Relaxed point defects in CoPSe (Pbca)

Each is one defect in a periodic cell, named by the atoms that it adds and removes. Nearby atoms may have rearranged, and its site needn't be the most stable one. Unless it was free, the lattice is the bulk crystal's, which may come from another functional.

One interstitial Se atom (Co32P32Se33, charge -1, atomic moments summing to 1 μB), loosely relaxed in r2SCAN:
97
Lattice="0 11.319 0 11.1524 5.6595 0 0 5.6595 -11.1916" pbc="T T T"
Se 4.734 18.923 -11.151
P 0.674 10.309 -10.455
P 2.064 13.143 -10.459
P 2.05 7.479 -10.416
P 6.268 10.313 -10.438
P 7.658 13.134 -10.449
P 0.69 15.959 -10.45
P 6.262 15.996 -10.44
P 7.648 18.77 -10.415
Co 0.061 6.673 -9.826
Co 2.662 9.545 -9.813
Co 8.272 9.5 -9.831
Co 0.066 12.337 -9.832
Co 5.65 12.345 -9.845
Co 2.69 15.165 -9.834
Co 8.272 15.169 -9.835
Co 5.707 17.93 -9.518
Se 3.429 11.742 -9.209
Se 9.021 11.714 -9.206
Se 4.903 14.555 -9.219
Se 10.472 14.551 -9.195
Se 9.027 17.379 -9.19
Se 10.474 20.211 -9.199
Se 3.41 17.347 -9.091
Se 4.887 9.022 -8.979
Se 0.657 6.059 -7.55
Se 0.651 11.716 -7.564
Se 6.25 11.724 -7.577
Se 2.112 14.546 -7.563
Se 7.696 14.549 -7.562
Se 2.102 8.89 -7.546
Se 7.706 8.89 -7.545
Se 6.275 17.332 -7.418
Co 2.841 12.329 -6.952
Co 2.845 6.673 -6.897
Co 5.525 9.52 -6.876
Co 11.071 9.504 -6.929
Co 8.451 12.332 -6.943
Co 5.489 15.164 -6.922
Co 11.064 15.164 -6.916
Co 8.452 17.991 -6.891
P 4.842 13.125 -6.389
P 4.855 7.47 -6.263
P 3.483 10.304 -6.315
P 9.08 10.299 -6.313
P 10.44 13.131 -6.303
P 3.486 15.954 -6.314
P 9.073 15.952 -6.302
P 10.445 18.791 -6.31
P 0.695 3.863 -4.867
P 6.352 9.449 -4.867
P 0.698 9.519 -4.854
P 7.673 12.338 -4.897
P 2.063 12.359 -4.874
P 6.286 15.186 -4.885
P 2.07 6.717 -4.841
P 7.668 6.686 -4.83
Co 5.67 13.144 -4.401
Co 2.687 4.67 -4.266
Co 2.697 10.319 -4.256
Co 0.061 13.147 -4.253
Co 0.07 7.49 -4.239
Co 5.667 7.464 -4.221
Co 8.304 10.299 -4.246
Co 8.284 15.971 -4.243
Se 4.915 10.899 -3.773
Se 3.432 13.826 -3.705
Se 4.893 5.275 -3.615
Se 3.453 8.106 -3.585
Se 9.036 8.091 -3.589
Se 10.474 10.939 -3.615
Se 9.043 13.746 -3.621
Se 10.476 16.594 -3.6
Se 6.362 13.801 -2.255
Se 0.625 2.455 -1.989
Se 2.07 5.314 -2
Se 7.691 5.26 -1.954
Se 6.265 8.04 -1.953
Se 0.651 8.106 -1.961
Se 2.089 10.918 -1.98
Se 7.701 10.903 -1.987
P 4.805 12.107 -1.716
Co 5.56 10.188 -1.361
Co 2.761 13.168 -1.376
Co 5.466 4.672 -1.335
Co 2.849 7.492 -1.327
Co 8.45 7.462 -1.314
Co 11.047 10.318 -1.331
Co 8.437 13.115 -1.326
Co 11.057 15.964 -1.321
P 3.413 3.945 -0.735
P 4.854 6.687 -0.707
P 10.445 6.684 -0.703
P 3.498 9.517 -0.712
P 9.056 9.505 -0.708
P 10.433 12.348 -0.703
P 9.05 15.155 -0.706

Co in place of one P atom (Co33P31Se32, charge +2, atomic moments summing to 1.9 μB), loosely relaxed in r2SCAN:
96
Lattice="0 11.319 0 11.1524 5.6595 0 0 5.6595 -11.1916" pbc="T T T"
P 2.088 7.45 -10.461
P 0.718 10.276 -10.469
P 6.292 10.271 -10.468
P 2.09 13.102 -10.467
P 7.667 13.099 -10.474
P 0.722 15.926 -10.46
P 6.296 15.927 -10.463
P 7.659 18.76 -10.466
Co 0.079 6.648 -9.861
Co 2.72 9.491 -9.861
Co 8.299 9.481 -9.867
Co 0.079 12.312 -9.862
Co 5.656 12.314 -9.863
Co 2.72 15.144 -9.862
Co 8.3 15.137 -9.861
Co 5.653 17.973 -9.859
Se 4.913 8.877 -9.217
Se 3.461 11.702 -9.225
Se 9.035 11.697 -9.227
Se 4.918 14.534 -9.222
Se 10.491 14.52 -9.235
Se 3.457 17.363 -9.219
Se 9.032 17.359 -9.229
Se 10.493 20.19 -9.219
Se 0.671 6.043 -7.572
Se 7.705 8.876 -7.583
Se 0.663 11.703 -7.577
Se 6.242 11.698 -7.578
Se 2.135 14.536 -7.579
Se 7.7 14.533 -7.585
Se 6.244 17.36 -7.579
Se 2.136 8.881 -7.543
Co 2.875 12.321 -6.95
Co 11.054 15.156 -6.985
Co 8.441 17.981 -6.955
Co 2.869 6.659 -6.94
Co 5.505 9.486 -6.939
Co 11.083 9.488 -6.946
Co 8.442 12.319 -6.947
Co 5.502 15.148 -6.947
P 4.876 7.45 -6.329
P 3.5 10.295 -6.305
P 9.072 10.278 -6.337
P 4.878 13.115 -6.33
P 10.435 13.108 -6.325
P 3.503 15.942 -6.329
P 9.052 15.947 -6.346
P 10.442 18.772 -6.331
P 0.723 3.858 -4.886
P 2.091 6.69 -4.87
P 7.66 6.677 -4.881
Co 0.695 9.429 -4.908
P 6.291 9.505 -4.878
P 7.656 12.332 -4.878
P 2.11 12.358 -4.877
P 6.284 15.176 -4.878
Co 2.719 4.65 -4.255
Co 0.034 7.419 -4.258
Co 5.661 7.476 -4.262
Co 8.293 10.299 -4.263
Co 0.091 13.138 -4.279
Co 5.661 13.143 -4.26
Co 8.292 15.959 -4.272
Co 2.772 10.364 -4.205
Se 10.56 16.535 -3.693
Se 4.921 5.268 -3.623
Se 3.451 8.102 -3.622
Se 9.036 8.072 -3.63
Se 4.954 10.933 -3.611
Se 10.488 10.897 -3.636
Se 9.011 13.723 -3.612
Se 3.464 13.761 -3.621
Se 0.677 2.428 -1.987
Se 2.136 5.268 -1.971
Se 7.721 5.263 -1.992
Se 0.688 8.094 -1.98
Se 6.253 8.088 -1.984
Se 2.148 10.939 -1.958
Se 7.711 10.919 -1.976
Se 6.254 13.753 -1.982
Co 5.517 4.653 -1.34
Co 2.874 7.484 -1.342
Co 8.45 7.475 -1.348
Co 5.521 10.31 -1.333
Co 11.09 10.312 -1.342
Co 2.876 13.147 -1.334
Co 8.448 13.136 -1.336
Co 11.108 15.959 -1.334
P 3.507 3.864 -0.734
P 4.881 6.696 -0.734
P 10.453 6.69 -0.747
P 3.514 9.522 -0.73
P 9.08 9.515 -0.736
P 4.88 12.36 -0.732
P 10.453 12.352 -0.735
P 9.09 15.182 -0.74

Co in place of one P atom (Co33P31Se32, charge -2, atomic moments summing to 4 μB), relaxed in r2SCAN:
96
Lattice="0 11.319 0 11.1524 5.6595 0 0 5.6595 -11.1916" pbc="T T T"
P 2.092 7.461 -10.469
P 0.705 10.278 -10.479
P 6.285 10.285 -10.472
P 2.092 13.118 -10.479
P 7.669 13.117 -10.477
P 0.711 15.938 -10.479
P 6.285 15.944 -10.463
P 7.673 18.777 -10.473
Co 0.084 6.655 -9.877
Co 2.716 9.496 -9.858
Co 8.295 9.495 -9.86
Co 0.084 12.322 -9.862
Co 5.66 12.323 -9.858
Co 2.716 15.15 -9.857
Co 8.288 15.15 -9.87
Co 5.661 17.984 -9.851
Se 10.481 14.516 -9.269
Se 4.913 8.886 -9.212
Se 3.455 11.706 -9.224
Se 9.038 11.709 -9.224
Se 4.914 14.54 -9.215
Se 3.457 17.369 -9.224
Se 9.036 17.364 -9.224
Se 10.495 20.199 -9.221
Se 0.666 6.065 -7.573
Se 7.711 8.89 -7.573
Se 0.664 11.707 -7.583
Se 6.247 11.711 -7.571
Se 2.131 14.541 -7.574
Se 7.702 14.547 -7.575
Se 6.244 17.37 -7.57
Se 2.121 8.891 -7.547
Co 11.029 15.165 -7.034
Co 2.873 6.667 -6.94
Co 5.504 9.496 -6.934
Co 11.082 9.497 -6.943
Co 2.869 12.323 -6.945
Co 8.454 12.331 -6.938
Co 5.497 15.149 -6.939
Co 8.442 17.988 -6.944
P 4.871 7.468 -6.32
P 3.489 10.295 -6.282
P 9.083 10.296 -6.323
P 4.873 13.118 -6.318
P 10.467 13.16 -6.287
P 3.495 15.952 -6.325
P 9.075 15.954 -6.321
P 10.452 18.783 -6.325
Co 0.757 9.48 -4.958
P 0.713 3.841 -4.873
P 2.064 6.684 -4.874
P 7.662 6.673 -4.872
P 6.296 9.509 -4.868
P 2.084 12.293 -4.866
P 7.676 12.332 -4.865
P 6.282 15.165 -4.873
Co 2.718 4.643 -4.261
Co 5.657 7.476 -4.258
Co 8.299 10.283 -4.259
Co 0.086 13.137 -4.266
Co 5.673 13.136 -4.253
Co 8.27 15.96 -4.261
Co 0.054 7.354 -4.243
Co 2.829 10.355 -4.196
Se 10.522 16.561 -3.676
Se 4.912 5.265 -3.626
Se 3.441 8.105 -3.635
Se 9.037 8.07 -3.629
Se 4.979 10.934 -3.594
Se 10.486 10.876 -3.611
Se 3.457 13.743 -3.632
Se 9.044 13.736 -3.625
Se 0.677 2.413 -1.991
Se 2.131 5.254 -1.986
Se 7.71 5.255 -1.986
Se 0.677 8.081 -2.023
Se 6.25 8.084 -1.987
Se 2.142 10.918 -1.984
Se 7.719 10.91 -1.978
Se 6.255 13.748 -1.981
Co 2.875 7.473 -1.351
Co 8.451 7.463 -1.351
Co 5.506 4.644 -1.345
Co 5.525 10.302 -1.335
Co 11.088 10.285 -1.35
Co 2.877 13.126 -1.341
Co 8.452 13.128 -1.348
Co 11.085 15.949 -1.349
P 3.494 3.844 -0.735
P 4.881 6.681 -0.735
P 10.457 6.662 -0.749
P 3.501 9.509 -0.731
P 9.081 9.497 -0.736
P 4.887 12.339 -0.728
P 10.469 12.336 -0.743
P 9.08 15.163 -0.74

Co in place of one P atom (Co33P31Se32, charge -1, atomic moments summing to 3 μB), loosely relaxed in r2SCAN:
96
Lattice="0 11.319 0 11.1524 5.6595 0 0 5.6595 -11.1916" pbc="T T T"
P 2.091 7.461 -10.467
P 0.706 10.282 -10.477
P 6.283 10.286 -10.471
P 2.093 13.118 -10.478
P 7.669 13.116 -10.477
P 0.709 15.933 -10.472
P 6.285 15.944 -10.464
P 7.671 18.777 -10.472
Co 0.083 6.653 -9.869
Co 2.713 9.498 -9.856
Co 8.291 9.493 -9.858
Co 0.084 12.32 -9.859
Co 5.659 12.324 -9.858
Co 2.716 15.149 -9.853
Co 8.29 15.15 -9.866
Co 5.661 17.984 -9.851
Se 10.481 14.519 -9.257
Se 4.91 8.884 -9.215
Se 3.454 11.707 -9.225
Se 9.034 11.704 -9.229
Se 4.915 14.54 -9.216
Se 3.457 17.366 -9.222
Se 9.035 17.363 -9.225
Se 10.491 20.195 -9.216
Se 0.669 6.046 -7.581
Se 2.118 8.883 -7.556
Se 7.704 8.882 -7.576
Se 0.661 11.69 -7.564
Se 6.24 11.706 -7.574
Se 2.13 14.537 -7.575
Se 7.702 14.542 -7.578
Se 6.245 17.367 -7.573
Co 11.038 15.12 -7.024
Co 2.869 6.662 -6.945
Co 5.499 9.493 -6.933
Co 11.08 9.49 -6.944
Co 2.867 12.324 -6.945
Co 8.444 12.32 -6.947
Co 5.502 15.15 -6.941
Co 8.444 17.979 -6.943
P 4.871 7.462 -6.325
P 3.481 10.298 -6.287
P 9.078 10.287 -6.33
P 4.874 13.119 -6.32
P 10.448 13.127 -6.322
P 3.498 15.948 -6.327
P 9.084 15.942 -6.33
P 10.451 18.779 -6.322
P 0.716 3.847 -4.878
P 2.068 6.683 -4.878
P 7.664 6.673 -4.872
Co 0.823 9.486 -4.947
P 6.297 9.509 -4.87
P 2.089 12.333 -4.867
P 7.669 12.332 -4.874
P 6.289 15.171 -4.874
Co 2.72 4.647 -4.26
Co 0.034 7.376 -4.28
Co 5.655 7.477 -4.259
Co 8.3 10.291 -4.262
Co 0.085 13.146 -4.262
Co 5.674 13.14 -4.254
Co 8.29 15.96 -4.265
Co 2.797 10.371 -4.189
Se 10.548 16.557 -3.652
Se 4.916 5.266 -3.626
Se 3.435 8.104 -3.632
Se 9.038 8.075 -3.626
Se 4.98 10.936 -3.598
Se 10.491 10.893 -3.625
Se 9.032 13.732 -3.627
Se 3.463 13.752 -3.626
Se 0.676 2.421 -1.985
Se 2.132 5.258 -1.983
Se 7.713 5.256 -1.988
Se 0.673 8.086 -2.024
Se 6.249 8.085 -1.985
Se 2.145 10.929 -1.964
Se 7.717 10.911 -1.976
Se 6.254 13.749 -1.979
Co 2.872 7.473 -1.353
Co 8.451 7.465 -1.353
Co 5.506 4.645 -1.345
Co 5.522 10.302 -1.336
Co 11.087 10.299 -1.35
Co 2.879 13.133 -1.338
Co 8.453 13.128 -1.347
Co 11.087 15.954 -1.339
P 3.496 3.849 -0.731
P 4.88 6.682 -0.734
P 10.456 6.667 -0.744
P 3.502 9.506 -0.727
P 9.079 9.499 -0.735
P 4.887 12.341 -0.727
P 10.465 12.341 -0.74
P 9.081 15.165 -0.736

Co in place of one P atom (Co33P31Se32, charge -3, atomic moments summing to 3 μB), loosely relaxed in r2SCAN:
96
Lattice="0 11.319 0 11.1524 5.6595 0 0 5.6595 -11.1916" pbc="T T T"
P 2.088 7.461 -10.468
P 0.705 10.278 -10.482
P 6.285 10.285 -10.474
P 2.09 13.118 -10.479
P 7.668 13.117 -10.478
P 0.713 15.932 -10.477
P 6.283 15.943 -10.461
P 7.676 18.775 -10.475
Co 0.082 6.651 -9.878
Co 2.714 9.494 -9.856
Co 8.293 9.494 -9.861
Co 0.085 12.321 -9.86
Co 5.658 12.322 -9.859
Co 2.719 15.148 -9.853
Co 8.286 15.148 -9.871
Co 5.662 17.985 -9.85
Se 10.479 14.517 -9.271
Se 4.909 8.887 -9.21
Se 3.451 11.704 -9.222
Se 9.037 11.707 -9.225
Se 4.913 14.537 -9.211
Se 3.456 17.369 -9.225
Se 9.036 17.362 -9.224
Se 10.494 20.197 -9.218
Se 0.663 6.06 -7.571
Se 7.711 8.888 -7.572
Se 0.659 11.685 -7.576
Se 6.243 11.711 -7.571
Se 2.128 14.537 -7.571
Se 7.699 14.548 -7.574
Se 6.242 17.37 -7.567
Se 2.104 8.892 -7.54
Co 11.001 15.143 -7.067
Co 2.871 6.668 -6.941
Co 5.499 9.498 -6.933
Co 11.08 9.491 -6.941
Co 2.867 12.321 -6.943
Co 8.451 12.327 -6.94
Co 5.493 15.149 -6.937
Co 8.442 17.982 -6.945
P 4.865 7.471 -6.317
P 3.481 10.294 -6.268
P 9.084 10.294 -6.323
P 4.871 13.118 -6.314
P 10.463 13.171 -6.293
P 9.096 15.949 -6.322
P 3.492 15.953 -6.323
P 10.454 18.775 -6.324
P 0.714 3.839 -4.873
P 2.051 6.702 -4.876
P 7.666 6.67 -4.872
Co 0.772 9.471 -4.944
P 6.299 9.511 -4.868
P 2.089 12.288 -4.861
P 7.677 12.332 -4.866
P 6.289 15.167 -4.873
Co 2.716 4.654 -4.261
Co 0.041 7.346 -4.256
Co 5.657 7.48 -4.256
Co 8.302 10.283 -4.258
Co 0.091 13.132 -4.267
Co 5.676 13.138 -4.251
Co 8.274 15.962 -4.262
Co 2.857 10.378 -4.178
Se 10.559 16.526 -3.683
Se 4.912 5.27 -3.628
Se 3.435 8.119 -3.636
Se 9.043 8.065 -3.629
Se 4.987 10.939 -3.588
Se 10.489 10.88 -3.613
Se 9.045 13.739 -3.629
Se 3.459 13.752 -3.634
Se 0.677 2.414 -1.994
Se 2.13 5.258 -1.99
Se 7.714 5.256 -1.988
Se 0.671 8.087 -2.04
Se 6.249 8.086 -1.986
Se 2.142 10.923 -1.983
Se 7.721 10.912 -1.978
Se 6.256 13.75 -1.98
Co 2.872 7.477 -1.352
Co 8.451 7.464 -1.352
Co 11.088 10.286 -1.353
Co 8.454 13.131 -1.352
Co 5.504 4.647 -1.348
Co 5.527 10.304 -1.332
Co 2.877 13.129 -1.339
Co 11.084 15.954 -1.343
P 10.457 6.662 -0.751
P 3.491 3.848 -0.735
P 4.878 6.683 -0.736
P 3.5 9.512 -0.728
P 9.083 9.498 -0.736
P 4.885 12.341 -0.726
P 10.473 12.34 -0.745
P 9.085 15.165 -0.742

Co in place of one Se atom (Co33P32Se31, charge +1, atomic moments summing to 2.1 μB), loosely relaxed in r2SCAN:
96
Lattice="0 11.319 0 11.1524 5.6595 0 0 5.6595 -11.1916" pbc="T T T"
P 2.099 7.468 -10.485
P 0.714 10.293 -10.484
P 6.29 10.284 -10.472
P 2.097 13.122 -10.468
P 7.674 13.119 -10.469
P 6.279 15.947 -10.474
P 7.668 18.779 -10.474
P 0.716 15.962 -10.429
Co 0.079 6.703 -9.899
Co 2.718 9.499 -9.865
Co 8.299 9.489 -9.852
Co 0.085 12.324 -9.854
Co 5.673 12.323 -9.856
Co 2.717 15.161 -9.852
Co 8.293 15.155 -9.865
Co 5.659 17.985 -9.853
Se 10.486 14.545 -9.259
Se 4.916 8.882 -9.224
Se 3.463 11.707 -9.227
Se 9.066 11.696 -9.221
Se 4.918 14.539 -9.225
Se 3.43 17.37 -9.216
Se 9.031 17.363 -9.228
Se 10.492 20.188 -9.211
Se 2.131 8.856 -7.593
Se 7.706 8.87 -7.579
Se 0.676 11.706 -7.582
Se 6.255 11.703 -7.575
Se 7.719 14.528 -7.581
Se 2.127 14.586 -7.583
Se 6.241 17.359 -7.581
Co 0.581 6.079 -7.53
Co 2.87 12.317 -6.951
Co 11.099 15.138 -6.952
Co 2.878 6.664 -6.947
Co 11.06 9.443 -6.919
Co 5.508 9.492 -6.946
Co 8.484 12.293 -6.949
Co 5.512 15.147 -6.947
Co 8.441 17.97 -6.945
P 4.895 7.462 -6.319
P 3.497 10.282 -6.329
P 9.083 10.254 -6.32
P 4.879 13.116 -6.333
P 10.474 13.108 -6.296
P 3.507 15.946 -6.325
P 9.076 15.931 -6.325
P 10.438 18.723 -6.314
P 0.714 3.87 -4.875
P 2.078 6.668 -4.898
P 7.659 6.673 -4.871
P 0.718 9.506 -4.878
P 6.285 9.506 -4.872
P 2.091 12.34 -4.878
P 7.67 12.336 -4.876
P 6.289 15.165 -4.877
Co 2.718 4.643 -4.257
Co 5.657 7.472 -4.253
Co 2.717 10.3 -4.261
Co 8.296 10.302 -4.257
Co 0.075 13.14 -4.27
Co 5.66 13.132 -4.266
Co 8.294 15.96 -4.254
Co 0.09 7.469 -4.248
Se 4.92 5.258 -3.624
Se 3.453 8.084 -3.632
Se 9.027 8.084 -3.626
Se 4.916 10.919 -3.629
Se 10.493 10.924 -3.615
Se 3.459 13.745 -3.632
Se 9.034 13.744 -3.627
Se 10.497 16.575 -3.629
Se 0.677 2.438 -1.99
Se 2.132 5.265 -1.98
Se 7.707 5.255 -1.977
Se 0.675 8.098 -1.969
Se 6.247 8.087 -1.977
Se 2.131 10.92 -1.975
Se 7.7 10.921 -1.983
Se 6.248 13.745 -1.985
Co 11.082 10.309 -1.354
Co 2.875 13.134 -1.355
Co 5.507 4.643 -1.346
Co 2.873 7.473 -1.347
Co 8.452 7.471 -1.345
Co 5.502 10.302 -1.349
Co 8.447 13.13 -1.349
Co 11.084 15.97 -1.329
P 10.442 6.683 -0.772
P 3.5 3.849 -0.739
P 4.884 6.681 -0.73
P 3.496 9.508 -0.732
P 9.069 9.516 -0.741
P 4.882 12.341 -0.732
P 10.457 12.344 -0.727
P 9.071 15.162 -0.729

Co in place of one Se atom (Co33P32Se31, charge +3), loosely relaxed in r2SCAN:
96
Lattice="0 11.319 0 11.1524 5.6595 0 0 5.6595 -11.1916" pbc="T T T"
P 2.065 7.413 -10.461
P 0.718 10.248 -10.471
P 6.295 10.237 -10.453
P 2.077 13.078 -10.453
P 7.646 13.074 -10.458
P 6.288 15.914 -10.466
P 7.65 18.744 -10.463
P 0.74 15.895 -10.368
Co 0.054 6.63 -9.938
Co 2.712 9.462 -9.871
Co 0.069 12.293 -9.859
Co 5.65 12.294 -9.865
Co 8.298 15.122 -9.874
Co 5.645 17.96 -9.855
Co 8.291 9.461 -9.844
Co 2.728 15.127 -9.844
Se 10.481 14.498 -9.252
Se 4.906 8.854 -9.216
Se 3.455 11.679 -9.221
Se 9.062 11.667 -9.223
Se 4.917 14.517 -9.217
Se 3.429 17.342 -9.21
Se 9.029 17.336 -9.225
Se 10.48 20.151 -9.202
Se 2.127 8.822 -7.584
Se 7.697 8.849 -7.565
Se 0.666 11.679 -7.568
Se 6.241 11.686 -7.577
Se 7.722 14.505 -7.568
Se 2.12 14.58 -7.578
Se 6.238 17.342 -7.569
Co 0.606 6.04 -7.544
Co 8.474 12.278 -6.952
Co 2.864 6.659 -6.934
Co 5.503 9.48 -6.94
Co 11.052 9.477 -6.942
Co 2.858 12.304 -6.937
Co 5.513 15.136 -6.94
Co 11.104 15.101 -6.924
Co 8.443 17.952 -6.938
P 10.526 12.969 -6.384
P 4.874 7.447 -6.319
P 3.5 10.264 -6.332
P 9.08 10.251 -6.323
P 4.869 13.102 -6.33
P 3.507 15.948 -6.327
P 9.087 15.912 -6.316
P 10.43 18.734 -6.324
P 0.711 3.909 -4.886
P 2.063 6.697 -4.903
P 7.654 6.697 -4.867
P 0.73 9.546 -4.863
P 6.286 9.532 -4.872
P 2.08 12.376 -4.87
P 7.667 12.361 -4.88
P 6.295 15.192 -4.871
Co 2.715 4.67 -4.256
Co 0.072 7.512 -4.275
Co 5.654 7.497 -4.252
Co 2.714 10.33 -4.26
Co 8.291 10.328 -4.256
Co 0.072 13.177 -4.276
Co 5.659 13.159 -4.262
Co 8.294 15.988 -4.237
Se 4.92 5.29 -3.624
Se 3.444 8.109 -3.629
Se 9.019 8.12 -3.631
Se 4.914 10.946 -3.628
Se 10.487 10.967 -3.626
Se 3.456 13.777 -3.626
Se 9.031 13.773 -3.629
Se 10.499 16.62 -3.606
Se 0.676 2.479 -2.007
Se 2.125 5.299 -1.981
Se 7.695 5.286 -1.967
Se 0.667 8.146 -1.959
Se 6.235 8.117 -1.98
Se 2.122 10.956 -1.957
Se 7.692 10.954 -1.984
Se 6.248 13.772 -1.977
Co 5.509 4.677 -1.326
Co 2.857 7.513 -1.333
Co 8.426 7.519 -1.342
Co 5.502 10.334 -1.339
Co 11.087 10.348 -1.348
Co 2.862 13.172 -1.34
Co 8.44 13.162 -1.336
Co 11.083 16.032 -1.267
P 10.399 6.779 -0.79
P 3.508 3.893 -0.738
P 4.858 6.726 -0.738
P 3.506 9.552 -0.731
P 9.078 9.571 -0.75
P 4.864 12.382 -0.731
P 10.439 12.385 -0.73
P 9.069 15.202 -0.718

Co in place of one Se atom (Co33P32Se31, charge +5), loosely relaxed in r2SCAN:
96
Lattice="0 11.319 0 11.1524 5.6595 0 0 5.6595 -11.1916" pbc="T T T"
P 2.068 7.465 -10.546
P 0.721 10.237 -10.476
P 6.283 10.256 -10.452
P 7.642 13.079 -10.468
P 6.296 15.925 -10.46
P 7.657 18.761 -10.464
P 2.08 13.07 -10.433
P 0.741 15.844 -10.35
Co 0.028 6.637 -10.127
Co 2.705 9.467 -9.867
Co 8.298 15.12 -9.878
Co 5.656 17.973 -9.859
Co 8.284 9.47 -9.823
Co 0.068 12.274 -9.85
Co 5.661 12.305 -9.841
Co 2.718 15.142 -9.801
Se 10.491 14.445 -9.288
Se 4.906 8.862 -9.215
Se 3.464 11.67 -9.203
Se 9.071 11.679 -9.249
Se 4.922 14.528 -9.197
Se 9.023 17.33 -9.223
Se 3.4 17.367 -9.237
Se 10.455 20.125 -9.176
Co 1.187 5.333 -8.265
Se 2.095 8.79 -7.581
Se 7.698 8.865 -7.551
Se 0.66 11.652 -7.574
Se 6.269 11.685 -7.562
Se 7.718 14.515 -7.587
Se 6.239 17.347 -7.572
Se 2.135 14.596 -7.517
Co 2.919 6.627 -6.941
Co 11.073 9.4 -6.877
Co 5.499 9.476 -6.932
Co 2.868 12.251 -6.926
Co 8.536 12.307 -6.941
Co 5.519 15.131 -6.933
Co 11.065 15.093 -6.929
Co 8.434 17.966 -6.945
P 4.889 7.443 -6.299
P 3.496 10.21 -6.328
P 9.106 10.249 -6.299
P 4.882 13.079 -6.323
P 3.578 15.949 -6.28
P 9.049 15.931 -6.32
P 10.403 18.694 -6.334
P 10.335 13.236 -6.186
P 0.723 3.933 -4.851
P 2.081 6.702 -4.892
P 7.645 6.696 -4.864
P 0.723 9.538 -4.851
P 6.284 9.53 -4.858
P 2.078 12.382 -4.87
P 7.666 12.352 -4.864
P 6.296 15.19 -4.862
Co 2.733 4.673 -4.251
Co 0.069 7.508 -4.253
Co 2.716 10.326 -4.267
Co 0.07 13.187 -4.297
Co 5.668 13.154 -4.261
Co 5.648 7.488 -4.243
Co 8.29 10.331 -4.25
Co 8.294 15.991 -4.234
Se 4.928 5.287 -3.603
Se 3.44 8.107 -3.619
Se 9.007 8.131 -3.646
Se 4.913 10.947 -3.625
Se 10.485 10.972 -3.607
Se 3.467 13.778 -3.639
Se 9.017 13.786 -3.603
Se 10.492 16.631 -3.614
Se 0.687 2.508 -2.05
Se 2.131 5.309 -1.97
Se 7.691 5.293 -1.962
Se 6.221 8.122 -1.971
Se 2.137 10.965 -1.958
Se 7.689 10.963 -1.977
Se 6.25 13.781 -1.98
Se 0.671 8.162 -1.921
Co 8.408 7.528 -1.38
Co 2.877 13.175 -1.385
Co 5.508 4.67 -1.328
Co 2.858 7.512 -1.307
Co 5.497 10.333 -1.33
Co 11.087 10.353 -1.347
Co 8.444 13.166 -1.331
Co 11.089 16.084 -1.213
P 10.365 6.836 -0.878
P 9.068 9.571 -0.754
P 3.504 3.883 -0.738
P 4.866 6.713 -0.714
P 3.512 9.541 -0.721
P 4.874 12.387 -0.747
P 10.435 12.397 -0.723
P 9.051 15.21 -0.7

Co in place of one Se atom (Co33P32Se31, charge -1), loosely relaxed in r2SCAN:
96
Lattice="0 11.319 0 11.1524 5.6595 0 0 5.6595 -11.1916" pbc="T T T"
P 2.08 7.465 -10.465
P 0.707 10.291 -10.473
P 6.288 10.287 -10.472
P 2.093 13.126 -10.465
P 7.677 13.116 -10.468
P 6.28 15.947 -10.469
P 7.669 18.782 -10.468
P 0.709 15.974 -10.427
Co 0.075 6.7 -9.871
Co 2.717 9.495 -9.86
Co 8.299 9.494 -9.854
Co 0.085 12.329 -9.853
Co 5.666 12.325 -9.857
Co 8.294 15.155 -9.861
Co 5.657 17.984 -9.852
Co 2.715 15.164 -9.85
Se 4.917 8.883 -9.219
Se 3.457 11.711 -9.221
Se 9.073 11.703 -9.211
Se 4.916 14.544 -9.217
Se 10.491 14.539 -9.234
Se 3.423 17.371 -9.205
Se 9.036 17.366 -9.224
Se 10.493 20.204 -9.209
Se 2.126 8.835 -7.585
Se 7.715 8.88 -7.571
Se 0.673 11.704 -7.58
Se 6.248 11.707 -7.581
Se 7.719 14.53 -7.573
Se 2.112 14.591 -7.58
Se 6.249 17.366 -7.575
Co 0.604 6.068 -7.529
Co 8.469 12.301 -6.952
Co 2.878 6.673 -6.938
Co 5.513 9.495 -6.944
Co 11.064 9.486 -6.918
Co 2.868 12.32 -6.949
Co 11.096 15.13 -6.949
Co 5.506 15.152 -6.944
Co 8.451 17.964 -6.944
P 10.551 13.013 -6.383
P 4.878 7.464 -6.329
P 3.493 10.28 -6.335
P 9.101 10.285 -6.326
P 4.875 13.118 -6.335
P 9.091 15.928 -6.328
P 3.489 15.964 -6.332
P 10.45 18.756 -6.329
P 0.708 3.862 -4.883
P 2.054 6.651 -4.93
P 7.665 6.673 -4.877
P 0.709 9.49 -4.886
P 6.29 9.506 -4.878
P 2.086 12.335 -4.88
P 7.676 12.34 -4.886
P 6.288 15.165 -4.879
Co 2.712 4.638 -4.259
Co 0.086 7.461 -4.263
Co 5.663 7.475 -4.263
Co 2.715 10.297 -4.263
Co 8.296 10.305 -4.259
Co 0.083 13.137 -4.267
Co 5.661 13.132 -4.266
Co 8.295 15.957 -4.258
Se 4.915 5.26 -3.629
Se 3.445 8.071 -3.638
Se 9.033 8.084 -3.632
Se 4.916 10.915 -3.63
Se 10.494 10.923 -3.616
Se 3.456 13.74 -3.629
Se 9.04 13.742 -3.635
Se 10.499 16.572 -3.628
Se 0.673 2.429 -1.995
Se 2.131 5.262 -1.981
Se 7.707 5.256 -1.98
Se 0.674 8.095 -1.972
Se 6.245 8.086 -1.983
Se 2.128 10.919 -1.973
Se 7.705 10.92 -1.981
Se 6.247 13.743 -1.984
Co 5.505 4.644 -1.347
Co 2.872 7.474 -1.343
Co 8.448 7.471 -1.35
Co 5.502 10.303 -1.345
Co 11.082 10.308 -1.349
Co 2.871 13.132 -1.345
Co 8.448 13.133 -1.344
Co 11.083 15.972 -1.327
P 3.494 3.848 -0.733
P 4.883 6.683 -0.731
P 10.451 6.694 -0.741
P 3.492 9.508 -0.728
P 9.071 9.508 -0.735
P 4.877 12.34 -0.726
P 10.46 12.346 -0.725
P 9.075 15.168 -0.728
